Relaxed point defects in TaAlHf2O8 (P2)

Each is one defect in a periodic cell, named by the atoms that it adds and removes. Nearby atoms may have rearranged, and its site needn't be the most stable one. Unless it was free, the lattice is the bulk crystal's, which may come from another functional.

One interstitial Ni atom (Al8Hf16NiO64Ta8, charge +2, atomic moments summing to 1.9 μB), loosely relaxed in r2SCAN:
97
Lattice="9.5081 -5.5568 -0.1389 -9.5081 -5.5568 0.1389 0.2887 -5.5568 -10.0919" pbc="T T T"
Ta 0.286 -15.734 -10.054
Ta 5.074 -10.22 -10.125
Hf 2.651 -7.225 -10.118
Hf -2.087 -12.784 -10.04
Ta 0.267 -10.266 -10.023
Ta -4.517 -10.23 -9.955
O 1.535 -8.962 -9.371
O 6.332 -8.963 -9.393
O 1.564 -14.496 -9.318
O -3.177 -8.978 -9.321
O 6.032 -11.748 -9.206
O 1.291 -11.728 -9.116
O 1.269 -6.162 -9.12
O -3.502 -11.747 -9.04
O 8.687 -10.574 -8.604
O -0.861 -10.581 -8.494
O 3.931 -10.582 -8.55
O 3.76 -13.263 -8.408
O -5.599 -10.571 -8.383
O -1.008 -7.712 -8.394
O 3.726 -7.704 -8.422
O -0.991 -13.262 -8.335
Al 4.972 -12.067 -7.635
Hf 2.581 -9.253 -7.621
Hf 7.366 -9.259 -7.648
Al 0.214 -6.534 -7.591
Al -4.535 -12.115 -7.497
Al 0.229 -12.09 -7.533
Hf -2.172 -9.228 -7.549
Hf -6.897 -9.222 -7.442
O 1.435 -7.701 -6.789
O 6.219 -7.708 -6.849
O 1.451 -13.264 -6.729
O 1.254 -10.568 -6.668
O 6.019 -10.59 -6.714
O -3.324 -7.711 -6.725
O -3.467 -10.578 -6.604
O 1.295 -5.017 -6.638
O 3.913 -11.749 -6.064
O 3.942 -6.193 -6.091
O -0.83 -11.717 -6.006
O -0.851 -6.17 -6.011
O 3.616 -8.964 -5.875
O 8.409 -8.963 -5.897
O -1.129 -8.94 -5.811
O -5.89 -8.979 -5.671
Hf 7.292 -7.225 -5.156
Ta 0.152 -10.175 -5.073
Ta 4.871 -10.224 -5.141
Hf 2.53 -7.225 -5.081
Ta 0.172 -4.709 -5.104
Ta -4.551 -10.231 -5.036
Hf -2.267 -7.23 -5.006
Hf -6.986 -7.227 -4.893
O 6.125 -8.925 -4.405
O 1.415 -8.937 -4.297
O -3.35 -8.943 -4.228
O 1.39 -3.43 -4.159
O 1.15 -11.677 -4.069
O 1.102 -6.175 -4.073
O 5.928 -6.143 -4.143
O -3.579 -6.103 -3.958
O 3.809 -5.085 -3.571
O 3.784 -10.576 -3.514
O -0.955 -10.515 -3.45
O 3.608 -7.709 -3.382
O 8.377 -7.647 -3.416
O -0.973 -4.911 -3.389
O -1.174 -7.669 -3.312
O -5.861 -7.717 -3.21
Hf 2.461 -9.252 -2.561
Al 4.822 -6.499 -2.614
Al 0.073 -11.874 -2.519
Hf -2.312 -9.247 -2.477
Al 0.072 -6.553 -2.52
Hf -2.568 -3.771 -2.49
Hf 2.721 -3.784 -2.547
Ni 0.076 -3.426 -2.519
Al -4.67 -6.5 -2.421
O 6.014 -7.708 -1.821
O 1.278 -2.089 -1.761
O -3.453 -7.703 -1.65
O 1.32 -7.672 -1.729
O 5.863 -5.009 -1.669
O 1.107 -10.52 -1.583
O 1.123 -4.912 -1.645
O -3.667 -5.073 -1.476
O 3.724 -6.095 -1.081
O 8.506 -6.12 -1.107
O -0.951 -6.176 -0.963
O -5.777 -6.141 -0.893
O -1.238 -3.429 -0.876
O 3.497 -8.943 -0.81
O 3.529 -3.366 -0.771
O -1.264 -8.939 -0.74
Hf 2.411 -7.231 -0.036
Hf -2.368 -1.669 0.004

One interstitial Ni atom (Al8Hf16NiO64Ta8, charge +4), loosely relaxed in r2SCAN:
97
Lattice="9.5081 -5.5568 -0.1389 -9.5081 -5.5568 0.1389 0.2887 -5.5568 -10.0919" pbc="T T T"
Hf 2.695 -7.255 -10.112
Ta -4.517 -10.16 -9.987
Hf -2.008 -12.683 -9.895
Hf -1.959 -7.259 -9.815
O 1.531 -14.485 -9.366
O 1.565 -8.979 -9.362
O 6.378 -8.948 -9.435
O -3.163 -8.925 -9.299
O 6.057 -11.714 -9.192
O 1.221 -6.196 -9.223
O 1.283 -11.709 -9.101
O -3.489 -11.649 -8.996
O 8.583 -10.752 -8.823
O -0.932 -10.732 -8.615
O 4.013 -10.513 -8.588
O 3.715 -13.213 -8.501
O -5.576 -10.524 -8.356
O 3.714 -7.697 -8.422
O -0.949 -13.378 -8.289
O -0.927 -7.851 -8.256
Al 4.951 -12.106 -7.682
Hf 7.384 -9.433 -7.714
Al 0.244 -12.104 -7.558
Hf 2.598 -9.299 -7.621
Al 0.282 -6.542 -7.592
Al -4.592 -12.098 -7.507
Hf -2.188 -9.432 -7.525
Hf -6.911 -9.159 -7.483
O 6.124 -7.851 -6.981
O -3.366 -7.823 -6.811
O 1.483 -7.698 -6.815
O 1.477 -13.214 -6.739
O 1.182 -10.514 -6.651
O 1.263 -4.968 -6.745
O 6.129 -10.735 -6.623
O -3.391 -10.752 -6.42
O 3.913 -11.709 -6.138
O -0.823 -6.092 -6.104
O -0.865 -11.711 -6.048
O 3.976 -6.197 -6.014
O 3.631 -8.98 -5.878
O 8.359 -8.924 -5.94
O -1.183 -8.949 -5.804
O -5.845 -8.93 -5.738
Hf 7.153 -7.259 -5.42
Hf -2.308 -7.125 -5.207
Ta 0.09 -10.191 -5.071
Ta 4.906 -10.216 -5.12
Hf 2.502 -7.255 -5.124
Ta 0.207 -4.604 -5.114
Ta -4.628 -10.138 -4.975
Hf -6.95 -7.165 -4.893
O 6.163 -8.932 -4.363
O 1.352 -8.959 -4.307
O 1.443 -3.353 -4.307
O -3.377 -8.892 -4.248
O 1.088 -11.683 -4.072
O 1.168 -6.097 -4.127
O 5.968 -6.224 -4.024
O -3.602 -6.131 -3.968
O 3.726 -10.624 -3.578
O -1.147 -7.52 -3.453
O 3.828 -5.044 -3.526
O -0.884 -4.863 -3.456
O -1.152 -10.483 -3.376
O 3.569 -7.762 -3.404
O 8.257 -7.482 -3.428
O -5.884 -7.712 -3.214
Hf 2.428 -9.286 -2.583
Al 4.626 -6.541 -2.65
Al 0.111 -6.445 -2.575
Ni 7.209 -6.178 -2.643
Hf 2.481 -3.728 -2.564
Al 0.283 -12.101 -2.497
Hf -2.302 -8.826 -2.506
Hf -2.301 -3.822 -2.503
Al -4.714 -6.446 -2.434
O 6.162 -7.482 -1.856
O 1.282 -7.714 -1.797
O 6.06 -4.929 -1.771
O 1.339 -2.207 -1.742
O 1.079 -10.602 -1.621
O -3.456 -7.521 -1.556
O 1.182 -5.069 -1.57
O -3.715 -4.863 -1.552
O 8.449 -6.225 -1.261
O 3.82 -6.124 -1.075
O -0.999 -6.13 -1.039
O -5.769 -6.097 -0.881
O -1.226 -8.892 -0.765
O 3.464 -8.91 -0.84
O -1.255 -3.375 -0.784
O 3.557 -3.401 -0.842
Hf 2.347 -7.163 -0.119
Ta 4.816 -4.633 -0.072
Ta 0.024 -10.138 -0.034
Ta 0.002 -4.659 -0.027

One interstitial Ni atom (Al8Hf16NiO64Ta8), loosely relaxed in r2SCAN:
97
Lattice="9.5081 -5.5568 -0.1389 -9.5081 -5.5568 0.1389 0.2887 -5.5568 -10.0919" pbc="T T T"
Ta 5.056 -10.172 -10.152
Ta 0.277 -15.765 -10.055
Ta 0.304 -10.229 -10.058
Hf -2.039 -12.768 -10
Hf -2.074 -7.222 -10.048
O 6.335 -8.939 -9.407
O 1.477 -14.479 -9.3
O -3.202 -8.956 -9.326
O 1.559 -8.954 -9.34
O 6.044 -11.693 -9.205
O -3.501 -11.69 -9.123
O 1.259 -11.731 -9.092
O 1.258 -6.192 -9.123
O 8.659 -10.59 -8.631
O 3.957 -10.509 -8.554
O 3.728 -13.183 -8.473
O -0.876 -10.595 -8.533
O 3.732 -7.66 -8.454
O -5.574 -10.515 -8.441
O -0.985 -13.266 -8.317
O -0.998 -7.721 -8.345
Al 4.976 -12.038 -7.666
Hf -2.171 -9.268 -7.555
Hf 7.336 -9.279 -7.646
Hf 2.621 -9.232 -7.596
Al 0.232 -6.525 -7.573
Al 0.245 -12.077 -7.524
Al -4.55 -12.031 -7.54
Hf -6.885 -9.125 -7.471
O 6.204 -7.682 -6.893
O -3.311 -7.704 -6.763
O 1.481 -7.67 -6.763
O 1.49 -13.194 -6.716
O 6.053 -10.586 -6.677
O 1.245 -10.514 -6.661
O 1.294 -4.969 -6.697
O -3.502 -10.566 -6.601
O 3.935 -11.734 -6.153
O 3.923 -6.167 -6.096
O -0.861 -11.691 -6.036
O -0.799 -6.164 -6.025
O 3.662 -8.946 -5.857
O 8.439 -8.946 -5.948
O -1.142 -8.949 -5.809
O -5.848 -8.925 -5.712
Hf 7.263 -7.222 -5.183
Ta 4.861 -10.268 -5.067
Hf -2.237 -7.209 -5.067
Hf 2.559 -7.244 -5.073
Ta 0.233 -4.631 -5.114
Ta -4.606 -10.2 -5.002
Ta 0.137 -10.2 -5.042
Hf -6.905 -7.138 -4.816
O 6.276 -8.97 -4.421
O 1.428 -8.963 -4.29
O 1.448 -3.391 -4.28
O -3.338 -8.952 -4.244
O 5.916 -6.148 -4.152
O 1.026 -11.748 -4.091
O 1.192 -6.147 -4.085
O -3.645 -6.212 -3.992
O 3.427 -10.947 -3.795
O 8.374 -7.674 -3.459
O 3.777 -5.076 -3.545
O -0.889 -5.026 -3.479
O -0.967 -10.514 -3.419
O -1.162 -7.669 -3.348
O 3.689 -7.748 -3.34
O -5.835 -7.85 -3.186
Ni 4.914 -9.093 -2.82
Al 0.083 -6.527 -2.563
Al 4.882 -6.384 -2.579
Al 0.065 -12.059 -2.511
Hf 2.433 -9.403 -2.547
Hf -2.283 -9.207 -2.498
Al -4.669 -6.615 -2.454
Hf 2.455 -3.777 -2.549
Hf -2.083 -3.719 -2.539
O 1.276 -7.751 -1.802
O 6.081 -7.636 -1.805
O 1.293 -2.188 -1.764
O -3.685 -4.93 -1.684
O 5.857 -4.943 -1.7
O -3.416 -7.666 -1.626
O 1.133 -10.649 -1.549
O 1.172 -5.099 -1.537
O 8.505 -6.158 -1.114
O 3.777 -6.126 -1.051
O -5.759 -6.125 -0.979
O -1.008 -6.131 -1.009
O 3.485 -3.381 -0.811
O 3.293 -8.95 -0.694
O -1.247 -8.946 -0.748
O -1.218 -3.384 -0.742
Hf 2.327 -7.193 -0.124
Hf 2.355 -1.657 -0.072
Ta -4.802 -4.612 0.015

One interstitial Ni atom (Al8Hf16NiO64Ta8, charge +3, atomic moments summing to 1 μB), loosely relaxed in r2SCAN:
97
Lattice="9.5081 -5.5568 -0.1389 -9.5081 -5.5568 0.1389 0.2887 -5.5568 -10.0919" pbc="T T T"
Hf 2.695 -7.24 -10.106
Ta -4.503 -10.159 -10.002
Hf -2.009 -12.696 -9.907
Hf -1.951 -7.245 -9.85
O 1.543 -14.489 -9.37
O 1.562 -8.973 -9.359
O 6.374 -8.95 -9.433
O -3.158 -8.927 -9.304
O 6.062 -11.713 -9.199
O 1.276 -6.168 -9.162
O 1.288 -11.706 -9.1
O -3.488 -11.663 -9.018
O 8.604 -10.727 -8.775
O -0.923 -10.714 -8.605
O 4.01 -10.524 -8.59
O 3.721 -13.22 -8.495
O -5.57 -10.523 -8.381
O 3.723 -7.706 -8.426
O -0.953 -13.361 -8.288
O -0.93 -7.828 -8.268
Al 4.95 -12.097 -7.688
Hf 7.38 -9.41 -7.707
Al 0.245 -12.094 -7.552
Hf 2.597 -9.304 -7.622
Al 0.281 -6.533 -7.581
Al -4.592 -12.09 -7.519
Hf -2.183 -9.41 -7.532
Hf -6.91 -9.179 -7.482
O 6.127 -7.829 -6.97
O -3.359 -7.805 -6.813
O 1.474 -7.707 -6.812
O 1.473 -13.221 -6.746
O 1.259 -4.967 -6.718
O 6.12 -10.717 -6.634
O 1.187 -10.525 -6.647
O -3.409 -10.727 -6.465
O 3.91 -11.708 -6.138
O 3.921 -6.168 -6.075
O -0.824 -6.105 -6.083
O -0.868 -11.711 -6.041
O 3.633 -8.975 -5.883
O 8.355 -8.927 -5.935
O -1.178 -8.949 -5.805
O -5.856 -8.934 -5.733
Hf 7.144 -7.245 -5.388
Hf -2.307 -7.137 -5.193
Ta 0.084 -10.2 -5.053
Ta 4.903 -10.215 -5.124
Hf 2.501 -7.241 -5.131
Ta 0.192 -4.603 -5.098
Ta -4.623 -10.172 -4.98
Hf -6.954 -7.18 -4.899
O 6.16 -8.938 -4.369
O 1.353 -8.958 -4.313
O -3.377 -8.906 -4.252
O 1.431 -3.354 -4.296
O 1.093 -11.69 -4.064
O 5.867 -6.227 -4.127
O 1.156 -6.106 -4.123
O -3.611 -6.14 -3.979
O 3.732 -10.616 -3.576
O 3.796 -5.037 -3.531
O -1.128 -10.483 -3.385
O 3.562 -7.756 -3.414
O -1.154 -7.531 -3.439
O 8.269 -7.503 -3.423
O -0.896 -4.873 -3.442
O -5.885 -7.706 -3.214
Al 4.639 -6.538 -2.67
Hf 2.426 -9.279 -2.587
Al 0.105 -6.449 -2.571
Ni 7.208 -6.181 -2.642
Hf 2.483 -3.722 -2.56
Al 0.269 -12.099 -2.476
Hf -2.303 -8.862 -2.506
Hf -2.3 -3.785 -2.506
Al -4.706 -6.448 -2.438
O 6.148 -7.501 -1.863
O 1.283 -7.708 -1.796
O 6.034 -4.926 -1.761
O 1.347 -2.201 -1.731
O 1.111 -10.596 -1.616
O -3.448 -7.531 -1.569
O 1.176 -5.06 -1.571
O -3.704 -4.872 -1.565
O 8.55 -6.229 -1.157
O 3.813 -6.131 -1.082
O -0.988 -6.143 -1.026
O 3.476 -8.911 -0.85
O -5.757 -6.104 -0.885
O -1.226 -8.909 -0.761
O -1.255 -3.383 -0.781
O 3.555 -3.4 -0.835
Hf 2.351 -7.178 -0.112
Ta 4.822 -4.642 -0.092
Ta 0.021 -10.172 -0.028
Ta 0.004 -4.658 -0.024

One interstitial Ni atom (Al20Hf40NiO160Ta20, charge +1, atomic moments summing to 1 μB), relaxed in r2SCAN:
241
Lattice="-14.4065 0 5.2543 -9.3637 11.1136 -4.9071 -9.3637 -11.1136 -4.9071" pbc="T T T"
O -17.748 -0.596 -8.838
O -19.852 0.553 -8.213
Al -14.045 -0.938 -7.361
Hf -16.419 -3.691 -7.321
Al -18.805 -0.946 -7.291
Hf -21.179 1.861 -7.256
Hf -16.432 1.86 -7.325
Al -23.557 -0.944 -7.217
O -12.818 -2.131 -6.582
O -12.807 3.428 -6.57
O -17.576 -2.136 -6.511
O -17.581 3.418 -6.507
O -12.976 6.151 -6.479
O -17.752 -5.003 -6.37
O -12.992 -5.003 -6.437
O -22.334 -2.139 -6.439
O -17.749 0.549 -6.364
O -12.989 0.558 -6.434
O -22.508 0.549 -6.3
O -27.264 0.562 -6.221
O -15.106 -6.15 -5.816
O -15.102 -0.589 -5.814
O -15.092 4.955 -5.817
O -24.616 -0.598 -5.671
O -19.859 -0.604 -5.74
O -15.379 -3.384 -5.585
O -15.382 2.178 -5.593
O -20.144 -3.394 -5.529
O -20.136 2.156 -5.518
O -24.893 2.168 -5.445
Ta -9.372 -10.202 -4.902
Hf -11.744 -7.219 -4.876
Hf -11.747 -1.646 -4.886
Hf -11.725 3.903 -4.862
Ta -9.352 6.459 -4.889
Hf -11.747 9.453 -4.872
Hf -16.495 -7.207 -4.803
Ta -18.871 -4.641 -4.771
Ta -14.114 -4.646 -4.843
Hf -16.494 -1.65 -4.813
Ta -18.868 0.903 -4.765
Ta -14.116 0.921 -4.841
Hf -16.512 3.9 -4.805
Ta -14.156 6.464 -4.831
Hf -26.004 -1.651 -4.654
Hf -21.249 -1.664 -4.734
Ta -23.628 0.903 -4.701
Hf -21.248 3.873 -4.734
Ta -18.923 6.461 -4.706
Ta -28.382 0.921 -4.626
O -8.108 -8.938 -4.161
O -8.118 -3.372 -4.161
O -8.094 2.17 -4.16
O -8.097 7.726 -4.157
O -12.853 -8.944 -4.091
O -12.85 -3.384 -4.099
O -12.847 2.177 -4.091
O -12.87 7.728 -4.117
O -17.602 -3.386 -4.025
O -17.604 2.17 -4.023
O -17.663 7.734 -3.991
O -13.132 -6.161 -3.875
O -8.362 -6.132 -3.91
O -27.117 -3.384 -3.88
O -22.353 -3.394 -3.94
O -13.126 -0.588 -3.867
O -8.361 -0.592 -3.928
O -27.114 2.177 -3.874
O -22.361 2.156 -3.948
O -13.136 4.973 -3.881
O -8.383 4.954 -3.934
O -13.138 10.514 -3.868
O -17.886 -6.152 -3.799
O -17.88 -0.598 -3.795
O -17.896 4.95 -3.777
O -22.638 -6.151 -3.727
O -27.395 -0.589 -3.653
O -22.638 -0.604 -3.726
O -22.619 4.956 -3.742
O -10.473 -4.993 -3.303
O -10.477 0.562 -3.311
O -10.496 6.109 -3.313
O -10.667 -7.69 -3.168
O -19.988 -5 -3.167
O -15.237 -5.007 -3.247
O -10.661 -2.118 -3.176
O -19.988 0.55 -3.165
O -15.233 0.563 -3.244
O -10.658 3.427 -3.165
O -15.245 6.118 -3.231
O -10.682 8.986 -3.177
O -15.418 -7.698 -3.106
O -24.744 -5.003 -3.098
O -15.41 -2.126 -3.11
O -24.747 0.55 -3.102
O -15.42 3.433 -3.105
O -20.013 6.105 -3.132
O -15.433 8.992 -3.088
O -20.174 -7.685 -3.025
O -24.921 -2.135 -2.955
O -20.164 -2.138 -3.029
O -29.507 0.557 -3.032
O -24.915 3.417 -2.96
O -20.168 3.413 -3.023
O -29.678 -2.131 -2.884
O -29.689 3.427 -2.897
Al -4.681 -0.813 -2.452
Al -4.681 4.613 -2.454
Al -9.455 -6.511 -2.373
Hf -11.796 -3.664 -2.366
Hf -7.253 -3.711 -2.361
Al -9.455 -0.908 -2.39
Hf -7.067 1.873 -2.413
Al -9.437 4.614 -2.374
Hf -11.832 7.422 -2.36
Hf -16.579 -9.242 -2.278
Al -18.942 -6.5 -2.252
Al -14.188 -6.518 -2.334
Hf -16.544 -3.68 -2.292
Al -14.182 -0.936 -2.321
Hf -16.555 1.873 -2.283
Hf -11.813 1.868 -2.346
Al -14.19 4.617 -2.313
Hf -16.587 7.434 -2.27
Al -23.697 -6.498 -2.185
Hf -21.301 -3.691 -2.202
Al -23.692 -0.946 -2.176
Al -18.941 -0.944 -2.249
Hf -21.318 1.86 -2.211
Al -23.678 4.602 -2.187
Al -18.945 4.596 -2.227
Hf -21.336 7.45 -2.194
Hf -26.076 -3.69 -2.146
Hf -26.064 1.86 -2.141
Al -28.451 4.558 -2.108
O -3.49 -2.128 -1.7
O -3.453 3.423 -1.672
O -8.253 -2.118 -1.595
O -8.208 3.425 -1.601
O -17.714 -7.682 -1.457
O -12.965 -7.7 -1.537
O -17.702 -2.124 -1.469
O -12.957 -2.128 -1.535
O -8.391 0.558 -1.452
O -3.644 0.565 -1.529
O -17.715 3.416 -1.454
O -12.96 3.43 -1.538
O -22.476 -7.686 -1.395
O -13.12 -5.009 -1.428
O -8.416 -5.044 -1.41
O -22.453 -2.128 -1.383
O -13.134 0.561 -1.393
O -22.466 3.424 -1.391
O -13.146 6.114 -1.394
O -22.472 8.995 -1.382
O -17.724 8.987 -1.449
O -17.886 -4.998 -1.335
O -22.645 0.553 -1.253
O -17.885 0.554 -1.325
O -22.66 6.12 -1.256
O -17.895 6.107 -1.312
O -22.637 -5.003 -1.246
O -5.755 -0.582 -0.898
O -15.236 -6.165 -0.783
O -10.513 -6.158 -0.818
O -15.236 -0.59 -0.777
O -10.505 -0.585 -0.835
O -15.247 4.962 -0.764
O -10.495 4.962 -0.833
O -19.997 -6.145 -0.686
O -19.996 -0.601 -0.691
O -6.02 2.175 -0.677
O -24.773 4.984 -0.65
O -20 4.953 -0.685
O -20.007 10.524 -0.691
O -24.75 -6.158 -0.625
O -15.476 -3.382 -0.565
O -10.779 -3.39 -0.607
O -6.156 -3.398 -0.596
O -24.749 -0.596 -0.628
O -10.774 2.177 -0.607
O -20.287 -8.937 -0.469
O -20.279 2.169 -0.468
O -15.522 2.175 -0.54
O -20.283 7.73 -0.461
O -15.531 7.727 -0.535
O -25.039 -8.944 -0.4
O -25.035 -3.386 -0.402
O -20.262 -3.387 -0.445
O -25.024 2.175 -0.399
O -25.013 7.743 -0.394
Ta -14.21 -4.654 0.145
Hf -7.136 -1.638 0.127
Ta -9.515 0.919 0.146
Ta -4.767 0.923 0.09
Hf -16.621 -7.216 0.244
Hf -11.885 -1.65 0.174
Hf -16.634 -1.641 0.221
Ta -14.256 0.918 0.202
Hf -16.637 3.907 0.242
Hf -11.886 3.903 0.172
Ta -14.263 6.472 0.209
Hf -21.408 -7.212 0.302
Ta -23.778 -4.653 0.331
Ta -18.977 -4.655 0.262
Hf -21.389 -1.662 0.311
Ta -23.761 0.911 0.343
Ta -19.002 0.922 0.258
Hf -21.387 3.894 0.316
Ta -19.018 6.468 0.283
Hf -21.386 9.467 0.327
O -8.248 2.175 0.887
O -17.62 -3.4 0.956
O -12.992 -3.391 0.955
O -17.749 2.174 1.025
O -12.997 2.177 0.953
O -8.535 -0.588 1.127
O -18.014 -0.583 1.247
O -13.265 -0.584 1.183
O -18.042 -6.162 1.252
O -18.027 4.963 1.256
O -10.636 0.561 1.741
O -5.883 0.555 1.673
O -15.351 -5.047 1.758
O -15.377 0.559 1.802
O -20.162 -4.967 1.91
O -15.514 -2.119 1.944
O -10.814 -2.128 1.883
O -20.124 0.566 1.878
O -15.562 3.426 1.948
O -20.141 6.109 1.877
O -20.281 -2.125 2.047
O -20.317 3.423 2.02
Hf -16.505 -3.713 2.713
Al -14.313 -0.907 2.739
Al -9.588 -0.937 2.67
Hf -11.958 1.869 2.693
Ni -19.081 -3.551 2.773
Hf -16.703 1.874 2.761
O -13.292 0.562 3.659
O -15.408 -0.592 4.276
